Relaxed structures: Ni(001) on Li2SiO3(100) (lithium metasilicate structure)

The metal film is strained to fit the substrate, and the learned potential PET-MAD placed it. DFT then relaxed the substrate's upper half and the film's two nearest planes, with the rest of the film rigid.

The interface (24 Li, 52 Ni, 36 O and 12 Si atoms), relaxed in r2SCAN+rVV10:
124
Lattice="-5.3394 0 0 0 -13.9513 0 0 0 26.1126" pbc="T T F"
Li -4.538 -11.646 5.5
Li -0.801 -9.321 5.5
Li -4.538 -6.996 5.5
Li -0.801 -4.671 5.5
Li -4.538 -2.345 5.5
Li -0.801 -0.02 5.5
O -4.352 -13.513 5.651
O -0.987 -11.188 5.651
O -4.352 -8.863 5.651
O -0.987 -6.537 5.651
O -4.352 -4.212 5.651
O -0.987 -1.887 5.651
Si -3.597 -13.919 6.988
O -2.046 -13.251 6.983
Si -1.743 -11.593 6.988
O -3.294 -10.925 6.983
Si -3.597 -9.268 6.988
O -2.046 -8.6 6.983
Si -1.743 -6.943 6.988
O -3.294 -6.275 6.983
Si -3.597 -4.618 6.988
O -2.046 -3.95 6.983
Si -1.743 -2.292 6.988
O -3.294 -1.625 6.983
O -4.328 -13.541 8.359
O -1.012 -11.215 8.359
O -4.328 -8.89 8.359
O -1.012 -6.565 8.359
O -4.328 -4.24 8.359
O -1.012 -1.914 8.359
Li -0.838 -13.946 8.622
Li -4.501 -11.621 8.622
Li -0.838 -9.295 8.622
Li -4.501 -6.97 8.622
Li -0.838 -4.645 8.622
Li -4.501 -2.32 8.622
Li -1.849 -11.595 10.021
Li -3.489 -9.26 10.024
Li -3.501 -4.634 10.045
Li -1.802 -2.372 10.03
Li -3.495 -0.03 10.012
Li -1.835 -6.927 10.058
O -3.704 -11.167 10.217
O -1.684 -13.502 10.318
O -1.607 -4.304 10.339
O -3.636 -1.957 10.326
O -1.629 -8.861 10.371
O -3.723 -6.562 10.355
Si -0.899 -13.929 11.635
O -4.709 -13.25 11.584
Si -4.377 -11.603 11.591
O -0.601 -1.622 11.591
O -0.577 -10.924 11.703
Si -0.91 -9.284 11.733
Si -4.393 -2.262 11.699
O -4.722 -8.58 11.785
Si -4.384 -6.938 11.76
Si -0.916 -4.581 11.754
O -4.712 -3.908 11.773
O -0.569 -6.221 11.873
O -3.501 -11.286 12.864
O -1.619 -13.63 13.031
O -3.493 -6.541 13.029
O -1.781 -4.028 12.981
O -3.665 -1.729 13.017
O -1.715 -8.914 13.067
Li -3.53 -4.648 13.146
Li -1.81 -2.101 13.134
Li -3.516 -13.736 13.193
Li -1.73 -11.677 13.215
Li -3.525 -9.412 13.176
Li -1.703 -7.039 13.284
Ni -2.077 -3.897 15.021
Ni -1.799 -9.14 15.116
Ni -3.356 -6.445 15.103
Ni -3.497 -1.812 15.083
Ni -1.645 -0.17 15.111
Ni -4.803 -13.33 15.488
Ni -2.833 -12.069 15.502
Ni -0.658 -11.173 15.511
Ni -4.018 -9.974 15.532
Ni -5.178 -7.887 15.479
Ni -0.993 -5.838 15.482
Ni -4.44 -4.381 15.476
Ni -0.39 -2.328 15.453
Ni -3.172 -13.822 17.098
Ni -3.559 -8.338 17.11
Ni -1.532 -7.348 17.109
Ni -2.751 -5.153 17.094
Ni -0.747 -4.044 17.142
Ni -1.987 -1.923 17.076
Ni -1.153 -12.715 17.159
Ni -4.41 -11.638 17.199
Ni -2.358 -10.479 17.159
Ni -0.31 -9.45 17.172
Ni -4.778 -6.225 17.159
Ni -4.014 -2.942 17.187
Ni -5.268 -0.863 17.189
Ni -4.827 -13.206 18.947
Ni -2.774 -12.132 18.947
Ni -0.72 -11.059 18.947
Ni -4.006 -9.986 18.947
Ni -1.952 -8.913 18.947
Ni -5.238 -7.84 18.947
Ni -3.184 -6.766 18.947
Ni -1.131 -5.693 18.947
Ni -4.416 -4.62 18.947
Ni -2.363 -3.547 18.947
Ni -0.309 -2.474 18.947
Ni -3.595 -1.4 18.947
Ni -1.541 -0.327 18.947
Ni -3.184 -13.742 20.681
Ni -1.131 -12.669 20.681
Ni -4.417 -11.596 20.681
Ni -2.363 -10.523 20.681
Ni -0.309 -9.449 20.681
Ni -3.595 -8.376 20.681
Ni -1.541 -7.303 20.681
Ni -4.827 -6.23 20.681
Ni -2.774 -5.157 20.681
Ni -0.72 -4.083 20.681
Ni -4.006 -3.01 20.681
Ni -1.952 -1.937 20.681
Ni -5.238 -0.864 20.681

The substrate's slab alone (24 Li, 36 O and 12 Si atoms), relaxed in r2SCAN+rVV10:
72
Lattice="-5.3394 0 0 0 -13.9513 0 0 0 26.1126" pbc="T T F"
Li -4.538 -11.646 5.5
Li -0.801 -9.321 5.5
Li -4.538 -6.996 5.5
Li -0.801 -4.671 5.5
Li -4.538 -2.345 5.5
Li -0.801 -0.02 5.5
O -4.352 -13.513 5.651
O -0.987 -11.188 5.651
O -4.352 -8.863 5.651
O -0.987 -6.537 5.651
O -4.352 -4.212 5.651
O -0.987 -1.887 5.651
Si -3.597 -13.919 6.988
O -2.046 -13.251 6.983
Si -1.743 -11.593 6.988
O -3.294 -10.925 6.983
Si -3.597 -9.268 6.988
O -2.046 -8.6 6.983
Si -1.743 -6.943 6.988
O -3.294 -6.275 6.983
Si -3.597 -4.618 6.988
O -2.046 -3.95 6.983
Si -1.743 -2.292 6.988
O -3.294 -1.625 6.983
O -4.328 -13.541 8.359
O -1.012 -11.215 8.359
O -4.328 -8.89 8.359
O -1.012 -6.565 8.359
O -4.328 -4.24 8.359
O -1.012 -1.914 8.359
Li -0.838 -13.946 8.622
Li -4.501 -11.621 8.622
Li -0.838 -9.295 8.622
Li -4.501 -6.97 8.622
Li -0.838 -4.645 8.622
Li -4.501 -2.32 8.622
Li -3.503 -13.942 10.038
Li -1.835 -11.617 10.038
Li -3.503 -9.292 10.038
Li -1.835 -6.966 10.038
Li -3.503 -4.641 10.038
Li -1.835 -2.316 10.038
O -1.641 -13.542 10.306
O -3.697 -11.217 10.306
O -1.641 -8.892 10.306
O -3.697 -6.567 10.306
O -1.641 -4.241 10.306
O -3.697 -1.916 10.306
Si -0.923 -13.919 11.683
O -4.712 -13.252 11.694
Si -4.416 -11.594 11.683
O -0.627 -10.927 11.693
Si -0.923 -9.268 11.683
O -4.712 -8.601 11.694
Si -4.416 -6.943 11.683
O -0.627 -6.276 11.693
Si -0.923 -4.618 11.683
O -4.712 -3.951 11.694
Si -4.416 -2.293 11.683
O -0.627 -1.626 11.693
O -1.684 -13.51 13.016
O -3.656 -11.185 13.017
O -1.684 -8.86 13.016
O -3.656 -6.534 13.017
O -1.684 -4.209 13.016
O -3.656 -1.884 13.017
Li -1.869 -11.644 13.169
Li -3.47 -9.319 13.17
Li -1.869 -6.993 13.169
Li -3.47 -4.668 13.17
Li -1.869 -2.343 13.169
Li -3.47 -0.018 13.17

The strained film alone (52 Ni atoms), relaxed in r2SCAN+rVV10:
52
Lattice="-5.3394 0 0 0 -13.9513 0 0 0 26.1126" pbc="T T F"
Ni -0.881 -13.883 15.381
Ni -4.167 -12.81 15.381
Ni -2.113 -11.737 15.381
Ni -0.06 -10.663 15.381
Ni -3.345 -9.59 15.381
Ni -1.292 -8.517 15.381
Ni -4.578 -7.444 15.381
Ni -2.524 -6.371 15.381
Ni -0.47 -5.298 15.381
Ni -3.756 -4.224 15.381
Ni -1.703 -3.151 15.381
Ni -4.988 -2.078 15.381
Ni -2.935 -1.005 15.381
Ni -2.524 -13.346 17.106
Ni -0.47 -12.273 17.106
Ni -3.756 -11.2 17.106
Ni -1.702 -10.127 17.106
Ni -4.988 -9.053 17.106
Ni -2.935 -7.98 17.106
Ni -0.881 -6.907 17.106
Ni -4.167 -5.834 17.106
Ni -2.113 -4.761 17.106
Ni -0.06 -3.688 17.106
Ni -3.345 -2.614 17.106
Ni -1.292 -1.541 17.106
Ni -4.577 -0.468 17.106
Ni -0.881 -13.883 18.914
Ni -4.167 -12.81 18.914
Ni -2.114 -11.737 18.914
Ni -0.06 -10.664 18.914
Ni -3.346 -9.591 18.914
Ni -1.292 -8.517 18.914
Ni -4.578 -7.444 18.914
Ni -2.524 -6.371 18.914
Ni -0.471 -5.298 18.914
Ni -3.756 -4.225 18.914
Ni -1.703 -3.151 18.914
Ni -4.989 -2.078 18.914
Ni -2.935 -1.005 18.914
Ni -2.524 -13.347 20.647
Ni -0.471 -12.274 20.647
Ni -3.757 -11.2 20.647
Ni -1.703 -10.127 20.647
Ni -4.989 -9.054 20.647
Ni -2.935 -7.981 20.647
Ni -0.881 -6.908 20.647
Ni -4.167 -5.835 20.647
Ni -2.114 -4.761 20.647
Ni -0.06 -3.688 20.647
Ni -3.346 -2.615 20.647
Ni -1.292 -1.542 20.647
Ni -4.578 -0.469 20.647
